Relaxed structures: Imma NiFe2O4(011) [spinel (111)] on Pnnm FeAs2(010)

2 cells of NiFe2O4(011) on 4 of FeAs2(010), with [1-11] along [101]; the film is strained by +3.3% and −2.0% in the plane and −0.3% along its normal. The learned potential PET-MAD placed the film on the substrate, for up to three pairs of terminations. DFT then relaxed up to 6 Å on each side of the interface, with the rest of the substrate held and the rest of the film rigid, and the same atoms of each slab alone.

The interface (64 As, 72 Fe, 20 Ni and 80 O atoms), relaxed in r2SCAN+rVV10:
236
Lattice="2.8636 5.2411 0 -8.5907 5.2411 0 0 0 60.48" pbc="T T F"
As -5.724 4.291 6.767
As -2.861 4.291 6.767
As 0.003 4.291 6.767
As -5.724 9.532 6.767
Fe -4.296 2.688 7.725
Fe -1.433 2.688 7.725
Fe 1.431 2.688 7.725
Fe -4.296 7.929 7.725
As 0.005 0.962 8.41
As -5.722 6.203 8.41
As -2.859 6.203 8.41
As 0.005 6.203 8.41
As -4.294 3.563 9.797
As -1.43 3.563 9.797
As 1.433 3.563 9.797
As -4.294 8.804 9.797
Fe 0.003 0.005 10.586
Fe -5.724 5.246 10.586
Fe -2.861 5.246 10.586
Fe 0.003 5.246 10.586
As -1.43 1.667 11.402
As -7.157 6.908 11.402
As -4.293 6.908 11.402
As -1.43 6.908 11.402
As -5.727 4.306 12.723
As -2.864 4.306 12.723
As 0 4.306 12.723
As -5.727 9.547 12.723
Fe -4.295 2.621 13.541
Fe -1.432 2.621 13.541
Fe 1.432 2.621 13.541
Fe -4.295 7.862 13.541
As 0 0.935 14.359
As -5.727 6.177 14.359
As -2.864 6.177 14.359
As 0 6.177 14.359
As -4.295 3.556 15.699
As -1.432 3.556 15.699
As 1.432 3.556 15.699
As -4.295 8.797 15.699
Fe 0 0 16.517
Fe -5.727 5.241 16.517
Fe -2.864 5.241 16.517
Fe 0 5.241 16.517
As -1.432 1.685 17.335
As -7.159 6.926 17.335
As -4.295 6.926 17.335
As -1.432 6.926 17.335
As -5.727 4.306 18.675
As -2.864 4.306 18.675
As 0 4.306 18.675
As -5.727 9.547 18.675
Fe -4.295 2.621 19.493
Fe -1.432 2.621 19.493
Fe 1.432 2.621 19.493
Fe -4.295 7.862 19.493
As 0 0.935 20.311
As -5.727 6.177 20.311
As -2.864 6.177 20.311
As 0 6.177 20.311
As -4.295 3.556 21.651
As -1.432 3.556 21.651
As 1.432 3.556 21.651
As -4.295 8.797 21.651
Fe 0 0 22.469
Fe -5.727 5.241 22.469
Fe -2.864 5.241 22.469
Fe 0 5.241 22.469
As -1.432 1.685 23.287
As -7.159 6.926 23.287
As -4.295 6.926 23.287
As -1.432 6.926 23.287
As -5.742 4.287 24.614
As -2.854 4.281 24.61
As -0.015 4.287 24.614
As -5.717 9.522 24.61
Fe -7.16 7.854 25.438
Fe -1.433 7.854 25.438
Fe -1.43 2.601 25.483
Fe -4.293 7.842 25.483
As -0.008 0.906 26.237
As -2.872 6.147 26.237
As -5.722 6.154 26.242
As 0.005 6.154 26.242
As -4.291 3.642 27.51
As 1.435 3.642 27.51
As -1.42 3.522 27.704
As -4.283 8.763 27.704
Fe -2.885 5.228 28.428
Fe 2.842 5.228 28.428
Fe -5.681 5.264 28.445
Fe 0.046 5.264 28.445
As -7.158 6.908 28.87
As -1.431 6.908 28.871
As -1.36 1.642 29.414
As -4.224 6.883 29.414
O -5.864 4.656 30.291
O -0.137 4.656 30.291
O -6.983 7.431 30.556
O -1.256 7.431 30.556
Fe -4.285 4.044 30.918
Fe 1.441 4.043 30.919
Ni -6.981 5.645 31.512
Ni -1.255 5.644 31.512
Fe -1.276 2.174 32.062
Fe -4.14 7.416 32.062
O -1.299 3.962 32.634
O -4.163 9.203 32.635
O 0.203 1.225 32.686
O -5.601 6.452 32.725
O -2.661 6.466 32.686
O 0.126 6.451 32.725
O -4.159 3.898 32.766
O 1.568 3.898 32.766
Fe -5.602 4.74 33.894
Fe 0.125 4.74 33.894
Ni -2.726 4.75 33.867
Fe -7.019 7.383 33.852
Fe -1.292 7.384 33.852
Ni -5.589 9.991 33.867
O -2.8 3.019 34.991
O 0.151 3.027 34.977
O -4.186 5.52 35.042
O 1.541 5.52 35.042
O -7.02 5.654 34.969
O -1.293 5.654 34.969
O -5.664 8.26 34.991
O -2.712 8.268 34.977
Fe -1.325 2.065 35.631
Fe -4.188 7.306 35.631
Ni -4.183 3.836 36.238
Ni 1.544 3.836 36.238
Fe -7.039 5.613 36.851
Fe -1.312 5.613 36.851
O -7.034 7.41 37.448
O -1.307 7.41 37.448
O -1.349 2.054 37.504
O -5.553 4.681 37.485
O -2.804 4.669 37.489
O 0.174 4.681 37.485
O -4.213 7.295 37.504
O -5.667 9.91 37.489
Fe -2.764 2.954 38.621
Ni 0.1 2.954 38.621
Fe -4.196 5.575 38.621
Fe 1.531 5.575 38.621
Fe -5.627 8.196 38.621
Ni -2.764 8.196 38.621
O -4.178 3.855 39.738
O 1.549 3.855 39.738
O 0.025 1.228 39.756
O -1.357 3.74 39.794
O -5.587 6.482 39.752
O -2.838 6.469 39.756
O 0.14 6.482 39.752
O -4.221 8.982 39.794
Fe -7.079 5.537 40.391
Fe -1.352 5.537 40.391
Ni -1.344 2.073 41.004
Ni -4.208 7.314 41.004
Fe -4.201 3.851 41.616
Fe 1.526 3.851 41.616
O -4.196 5.647 42.214
O 1.531 5.647 42.214
O -2.715 2.918 42.251
O 0.034 2.906 42.255
O -7.101 5.533 42.27
O -1.374 5.533 42.27
O -2.829 8.147 42.255
O -5.578 8.159 42.251
Fe 0.075 1.192 43.387
Fe -1.357 3.813 43.386
Ni -5.652 6.433 43.387
Fe -2.789 6.433 43.387
Ni 0.075 6.433 43.387
Fe -4.221 9.054 43.386
O -1.34 2.092 44.504
O -5.727 4.707 44.522
O -2.749 4.719 44.518
O 0 4.707 44.522
O -4.203 7.333 44.504
O -5.612 9.96 44.518
O -7.109 7.219 44.56
O -1.382 7.219 44.56
Fe -4.241 3.775 45.157
Fe 1.486 3.775 45.157
Ni -7.097 5.552 45.77
Ni -1.37 5.552 45.77
Fe -1.363 2.089 46.382
Fe -4.226 7.33 46.382
O 0.124 1.156 47.017
O -4.263 3.771 47.035
O 1.464 3.771 47.035
O -1.358 3.885 46.98
O -5.718 6.385 47.021
O -2.74 6.397 47.017
O 0.009 6.385 47.021
O -4.221 9.126 46.98
Fe -5.678 4.671 48.152
Ni -2.814 4.671 48.153
Fe 0.049 4.671 48.152
Fe -7.11 7.291 48.152
Fe -1.383 7.291 48.152
Ni -5.678 9.912 48.153
O -2.93 2.923 49.245
O 0.116 2.962 49.232
O -5.793 8.164 49.245
O -2.748 8.202 49.232
O -4.301 5.421 49.325
O 1.426 5.421 49.325
O -7.064 5.536 49.28
O -1.336 5.537 49.28
Fe -1.42 1.997 49.784
Fe -4.283 7.239 49.784
Ni -4.236 3.748 50.585
Ni 1.491 3.748 50.585
Fe -7.028 5.43 51.168
Fe -1.301 5.43 51.168
O -1.354 2.221 51.57
O -4.218 7.463 51.571
O -7.047 7.168 51.797
O -1.319 7.168 51.798
O -2.806 4.596 51.885
O -5.669 9.837 51.884
O -5.585 4.567 51.978
O 0.142 4.568 51.978
Fe -2.727 2.594 52.84
Fe -5.592 7.835 52.84
Ni 0.063 2.658 52.936
Ni -2.801 7.899 52.935
Fe -4.173 5.17 53.13
Fe 1.555 5.171 53.13
O -1.465 1.576 53.919
O -4.025 3.486 53.909
O 1.704 3.487 53.909
O -4.33 6.817 53.918

The strained slab of Imma NiFe2O4(011) [spinel (111)] alone (40 Fe, 20 Ni and 80 O atoms), relaxed in r2SCAN+rVV10:
140
Lattice="2.8636 5.2411 0 -8.5907 5.2411 0 0 0 38.4" pbc="T T F"
O -5.428 4.342 7.531
O 0.299 4.342 7.531
O -2.714 2.231 7.731
O -5.578 7.472 7.731
Fe -4.237 3.238 8.192
Fe 1.49 3.238 8.192
Ni -6.331 5.681 8.469
Ni -0.604 5.681 8.469
Fe -1.297 2.359 8.99
Fe -4.161 7.601 8.99
O 0.541 1.654 9.232
O -2.322 6.895 9.232
O -1.159 4.082 9.76
O -4.023 9.323 9.761
O -3.973 3.887 9.956
O 1.754 3.887 9.956
O -5.335 6.459 10.036
O 0.392 6.459 10.037
Fe -6.905 7.332 10.927
Fe -1.178 7.332 10.927
Fe -5.444 4.714 11
Ni -2.561 4.694 11.012
Fe 0.283 4.714 11.001
Ni -5.425 9.935 11.012
O -2.677 2.999 12.132
O 0.272 2.965 12.057
O -6.902 5.645 12.072
O -1.175 5.645 12.072
O -5.54 8.24 12.132
O -2.591 8.206 12.057
O -4.02 5.465 12.185
O 1.707 5.465 12.185
Fe -1.206 2.019 12.732
Fe -4.069 7.26 12.732
Ni -4.061 3.788 13.348
Ni 1.666 3.788 13.348
Fe -6.917 5.566 13.961
Fe -1.19 5.566 13.961
O -1.227 2.006 14.614
O -5.431 4.633 14.595
O -2.682 4.621 14.599
O 0.296 4.633 14.595
O -4.091 7.248 14.614
O -6.912 7.362 14.558
O -1.185 7.362 14.558
O -5.546 9.862 14.599
Fe -2.642 2.907 15.731
Ni 0.222 2.907 15.731
Fe -4.074 5.527 15.731
Fe 1.653 5.527 15.731
Fe -5.505 8.148 15.731
Ni -2.642 8.148 15.731
O -4.056 3.807 16.848
O 1.671 3.807 16.848
O 0.147 1.18 16.866
O -1.235 3.693 16.904
O -5.465 6.434 16.862
O -2.716 6.421 16.866
O 0.262 6.434 16.862
O -4.099 8.934 16.904
Fe -6.957 5.489 17.501
Fe -1.23 5.489 17.501
Ni -1.222 2.026 18.114
Ni -4.086 7.267 18.114
Fe -4.079 3.803 18.726
Fe 1.648 3.803 18.726
O -4.074 5.6 19.324
O 1.653 5.6 19.324
O -2.593 2.871 19.361
O 0.156 2.859 19.365
O -6.979 5.485 19.379
O -1.252 5.485 19.379
O -5.456 8.112 19.361
O -2.707 8.1 19.365
Fe 0.197 1.144 20.496
Fe -1.236 3.765 20.496
Ni -5.531 6.386 20.497
Fe -2.667 6.386 20.496
Ni 0.197 6.386 20.497
Fe -4.099 9.006 20.496
O -1.218 2.045 21.614
O -5.605 4.659 21.631
O -2.627 4.672 21.628
O 0.122 4.659 21.631
O -4.081 7.286 21.614
O -5.49 9.913 21.628
O -6.988 7.171 21.669
O -1.26 7.171 21.669
Fe -4.119 3.727 22.267
Fe 1.608 3.727 22.267
Ni -6.975 5.504 22.879
Ni -1.248 5.504 22.879
Fe -1.241 2.041 23.492
Fe -4.104 7.282 23.492
O 0.246 1.108 24.127
O -4.141 3.723 24.145
O 1.586 3.723 24.145
O -1.236 3.837 24.09
O -5.596 6.337 24.131
O -2.618 6.349 24.127
O 0.131 6.337 24.131
O -4.099 9.078 24.09
Fe -5.556 4.623 25.262
Ni -2.692 4.623 25.262
Fe 0.171 4.623 25.262
Fe -6.988 7.244 25.262
Fe -1.261 7.244 25.262
Ni -5.556 9.864 25.262
O 0.237 2.914 26.342
O -2.626 8.155 26.342
O -2.808 2.875 26.355
O -4.179 5.374 26.435
O 1.548 5.373 26.435
O -6.942 5.489 26.39
O -1.214 5.489 26.39
O -5.671 8.116 26.355
Fe -1.298 1.95 26.894
Fe -4.162 7.191 26.894
Ni -4.114 3.701 27.695
Ni 1.613 3.701 27.695
Fe -6.906 5.382 28.277
Fe -1.179 5.382 28.278
O -1.232 2.174 28.68
O -4.097 7.416 28.681
O -6.925 7.12 28.907
O -1.197 7.12 28.908
O -2.684 4.549 28.995
O -5.547 9.79 28.994
O -5.463 4.52 29.088
O 0.264 4.521 29.088
Fe -5.47 7.787 29.95
Fe -2.605 2.546 29.95
Ni 0.185 2.61 30.046
Ni -2.679 7.851 30.045
Fe -4.051 5.122 30.24
Fe 1.677 5.123 30.24
O -1.343 1.529 31.028
O -3.903 3.438 31.019
O 1.825 3.439 31.019
O -4.208 6.769 31.028

The strained slab of Imma NiFe2O4(011) [spinel (111)] alone (40 Fe, 20 Ni and 80 O atoms), relaxed in r2SCAN+rVV10:
140
Lattice="2.8636 5.2411 0 -8.5907 5.2411 0 0 0 38.4" pbc="T T F"
O 0.193 5.216 7.313
O -2.672 3.462 7.354
O -2.32 6.783 7.685
O -0.077 2.028 7.775
Fe -0.852 3.718 7.847
Fe -0.458 6.952 7.794
Ni -3.069 5.018 8.531
Ni 1.654 5.665 8.564
Fe -2.812 7.971 9.098
Fe -7.369 7.344 9.216
O 0.129 6.508 9.612
O -4.389 3.943 9.668
O 1.355 3.941 9.679
O -1.561 3.966 9.741
O -5.916 6.441 9.838
O -4.359 8.877 9.845
O -3.121 6.339 10.022
O -0.089 1.059 10.073
Ni -5.892 4.7 10.941
Ni -0.134 4.763 10.879
Fe -1.597 2.042 10.965
Fe -4.617 7.184 11.01
Fe -5.842 9.838 10.995
Fe -3.019 4.65 11.067
O -2.988 2.931 12.079
O -0.231 2.978 12.057
O -4.479 5.512 12.121
O 1.271 5.562 12.084
O -5.899 8.185 12.139
O -3.106 8.169 12.096
O -7.327 5.402 12.194
O -1.592 5.432 12.159
Fe -7.393 7.21 12.741
Fe -1.633 7.23 12.727
Ni -1.582 3.739 13.357
Ni -4.446 8.98 13.357
Fe -4.439 5.517 13.97
Fe 1.288 5.517 13.97
O -1.57 2.072 14.567
O -5.931 4.572 14.609
O -2.952 4.584 14.605
O -0.203 4.572 14.609
O -7.339 7.199 14.623
O -1.612 7.199 14.623
O -4.434 7.313 14.567
O -5.816 9.825 14.605
Ni -3.027 2.858 15.74
Fe -0.163 2.858 15.74
Fe -7.322 5.479 15.74
Fe -1.595 5.478 15.74
Ni -5.89 8.099 15.74
Fe -3.027 8.099 15.74
O -0.123 1.144 16.872
O -4.484 3.644 16.913
O 1.243 3.644 16.913
O -1.577 3.758 16.857
O -5.965 6.373 16.875
O -2.987 6.385 16.872
O -0.238 6.373 16.875
O -4.441 8.999 16.857
Fe -4.478 5.441 17.51
Fe 1.249 5.441 17.51
Ni -7.335 7.218 18.123
Ni -1.608 7.218 18.123
Fe -1.6 3.755 18.736
Fe -4.464 8.996 18.736
O -7.323 5.551 19.333
O -1.595 5.551 19.333
O -3.092 2.81 19.375
O -0.114 2.822 19.37
O -4.501 5.436 19.389
O 1.226 5.436 19.389
O -5.956 8.051 19.375
O -2.978 8.063 19.37
Ni -0.188 1.096 20.506
Fe -4.484 3.716 20.506
Fe 1.243 3.716 20.506
Fe -5.915 6.337 20.506
Ni -3.052 6.337 20.506
Fe -0.188 6.337 20.506
O -5.875 4.623 21.637
O -3.127 4.61 21.641
O -0.148 4.623 21.637
O -7.33 7.237 21.623
O -1.603 7.237 21.623
O -5.99 9.851 21.641
O -1.645 1.882 21.679
O -4.509 7.123 21.679
Fe -1.64 3.678 22.276
Fe -4.504 8.919 22.276
Ni -4.496 5.455 22.889
Ni 1.231 5.455 22.889
Fe -7.353 7.233 23.502
Fe -1.626 7.233 23.502
O -0.254 1.047 24.14
O -4.484 3.788 24.099
O 1.243 3.788 24.099
O -5.866 6.301 24.136
O -3.117 6.288 24.14
O -0.139 6.301 24.136
O -1.663 3.674 24.154
O -4.526 8.915 24.154
Fe -1.646 1.954 25.271
Ni -5.941 4.574 25.272
Fe -3.077 4.574 25.272
Ni -0.214 4.574 25.272
Fe -4.509 7.195 25.271
Fe -5.941 9.815 25.272
O -0.329 2.825 26.365
O -3.011 2.865 26.352
O -7.428 5.324 26.445
O -1.701 5.325 26.443
O -4.464 5.44 26.398
O 1.265 5.441 26.398
O -5.875 8.107 26.353
O -3.192 8.067 26.363
Fe -7.41 7.141 26.904
Fe -1.683 7.142 26.903
Ni -1.635 3.653 27.704
Ni -4.498 8.892 27.704
Fe -4.427 5.334 28.286
Fe 1.3 5.334 28.286
O -7.344 7.363 28.691
O -1.617 7.361 28.691
O -1.58 1.831 28.916
O -4.444 7.071 28.917
O -5.93 4.498 29.006
O -0.204 4.499 29.004
O -2.986 4.471 29.097
O -5.848 9.713 29.095
Fe -0.127 2.5 29.96
Fe -2.991 7.743 29.96
Ni -3.062 2.562 30.056
Ni -5.926 7.804 30.056
Fe -7.302 5.077 30.248
Fe -1.573 5.077 30.247
O -1.423 3.393 31.029
O -7.458 6.723 31.04
O -1.73 6.723 31.04
O -4.288 8.636 31.029

The strained slab of Imma NiFe2O4(011) [spinel (111)] alone (40 Fe, 20 Ni and 80 O atoms), relaxed in r2SCAN+rVV10:
140
Lattice="2.8636 5.2411 0 -8.5907 5.2411 0 0 0 38.4" pbc="T T F"
O -0.072 1.394 7.339
O -5.934 4.785 7.349
O -0.207 4.786 7.348
O -2.935 6.635 7.337
Fe -0.156 3.078 8.172
Fe -3.019 8.318 8.172
Fe -7.327 5.616 8.387
Ni -4.373 5.587 8.398
Fe -1.601 5.617 8.387
Ni 1.354 5.587 8.398
O -4.507 3.72 9.37
O -1.578 3.735 9.353
O 1.22 3.72 9.37
O -4.441 8.975 9.353
O -5.878 6.319 9.506
O -0.151 6.32 9.506
O -0.11 0.89 9.692
O -2.974 6.132 9.693
Fe -3.032 2.844 10.132
Fe -5.895 8.085 10.132
Ni -5.885 4.537 10.694
Ni -0.158 4.537 10.694
Fe -0.123 1.051 11.479
Fe -2.987 6.292 11.479
O -0.106 2.88 11.936
O -2.97 8.122 11.936
O -3.009 2.73 12.002
O -7.201 5.329 12.015
O -4.496 5.304 12.01
O -1.474 5.329 12.016
O 1.231 5.304 12.01
O -5.873 7.971 12.002
Fe -4.419 3.614 13.136
Ni -1.556 3.614 13.137
Fe 1.308 3.614 13.136
Fe -5.851 6.235 13.136
Fe -0.124 6.235 13.136
Ni -4.419 8.855 13.137
O -1.63 1.888 14.271
O -3.012 4.4 14.31
O -5.833 4.515 14.254
O -0.106 4.515 14.254
O -7.242 7.142 14.268
O -4.494 7.129 14.271
O -1.515 7.142 14.268
O -5.876 9.642 14.31
Fe -0.143 0.956 14.907
Fe -3.007 6.197 14.907
Ni -3 2.733 15.52
Ni -5.863 7.974 15.52
Fe -5.856 4.511 16.132
Fe -0.129 4.511 16.132
O -5.851 6.307 16.73
O -0.124 6.307 16.73
O -0.166 0.952 16.785
O -4.37 3.578 16.767
O -1.621 3.566 16.771
O 1.357 3.578 16.767
O -3.03 6.193 16.785
O -4.484 8.807 16.771
Fe -1.581 1.852 17.902
Fe -3.013 4.473 17.902
Ni -7.308 7.093 17.903
Fe -4.444 7.093 17.902
Ni -1.581 7.093 17.903
Fe -5.876 9.714 17.902
O -2.995 2.752 19.02
O -7.383 5.367 19.037
O -4.404 5.379 19.034
O -1.655 5.367 19.037
O 1.323 5.379 19.034
O -5.859 7.993 19.02
O -0.174 2.638 19.075
O -3.038 7.879 19.075
Fe -5.896 4.434 19.673
Fe -0.169 4.434 19.673
Ni -0.161 0.971 20.285
Ni -3.025 6.212 20.285
Fe -3.018 2.748 20.898
Fe -5.881 7.99 20.898
O -1.531 1.816 21.533
O -3.013 4.545 21.496
O -7.373 7.045 21.537
O -1.646 7.045 21.537
O -4.395 7.057 21.533
O -5.877 9.786 21.496
O -5.918 4.43 21.551
O -0.191 4.43 21.551
Fe -0.174 2.71 22.668
Fe -7.333 5.331 22.668
Ni -4.469 5.331 22.668
Fe -1.606 5.331 22.668
Ni 1.258 5.331 22.668
Fe -3.038 7.951 22.668
O -0.157 0.99 23.785
O -4.544 3.604 23.803
O -1.566 3.617 23.8
O 1.183 3.604 23.803
O -5.927 6.117 23.841
O -0.199 6.117 23.841
O -3.02 6.231 23.785
O -4.429 8.858 23.8
Fe -3.058 2.672 24.439
Fe -5.921 7.913 24.439
Ni -5.914 4.449 25.051
Ni -0.187 4.449 25.051
Fe -0.11 1 25.678
Fe -2.974 6.241 25.678
O -0.154 2.774 26.247
O -3.017 8.016 26.247
O -3.031 2.618 26.324
O -7.269 5.271 26.301
O -4.483 5.293 26.334
O -1.542 5.271 26.3
O 1.244 5.292 26.334
O -5.895 7.859 26.324
Fe -4.46 3.551 27.383
Fe 1.266 3.55 27.383
Fe -5.908 6.155 27.43
Fe -0.181 6.155 27.43
Ni -1.615 3.471 27.484
Ni -4.479 8.713 27.484
O -5.895 4.449 28.401
O -0.168 4.45 28.401
O -7.35 7.096 28.363
O -1.623 7.096 28.363
O -3.096 4.181 28.663
O -5.96 9.421 28.664
O -1.721 1.638 28.914
O -4.584 6.878 28.915
Fe -0.075 0.729 29.192
Fe -2.938 5.97 29.192
Ni -3.601 2.562 30.025
Ni -6.465 7.803 30.025
Fe -5.987 4.657 30.26
Fe -0.261 4.655 30.26
O -7.299 5.851 30.563
O -1.572 5.851 30.564
O -4.808 3.677 31.031
O 0.919 3.677 31.031
